Relaxed crystal structures

TiCrRuGe (F-43m), relaxed in PBE:
{"group": "F-43m", "cell": {"a": 6.06}, "sites": [["Ti", "4a", 0, 0, 0], ["Ge", "4b", 0.5, 0.5, 0.5], ["Ru", "4c", 0.25, 0.25, 0.25], ["Cr", "4d", 0.75, 0.75, 0.75]]}

CrRuIrGe (F-43m), relaxed in PBE:
{"group": "F-43m", "cell": {"a": 6.06}, "sites": [["Cr", "4a", 0, 0, 0], ["Ge", "4b", 0.5, 0.5, 0.5], ["Ru", "4c", 0.25, 0.25, 0.25], ["Ir", "4d", 0.75, 0.75, 0.75]]}

Cr2Rh4ZnGe (P4/mmm), relaxed in PBE:
{"group": "P4/mmm", "cell": {"a": 4.023, "c": 6.81}, "sites": [["Zn", "1a", 0, 0, 0], ["Cr", "1b", 0, 0, 0.5], ["Cr", "1c", 0.5, 0.5, 0], ["Ge", "1d", 0.5, 0.5, 0.5], ["Rh", "4i", 0, 0.5, 0.2558]]}
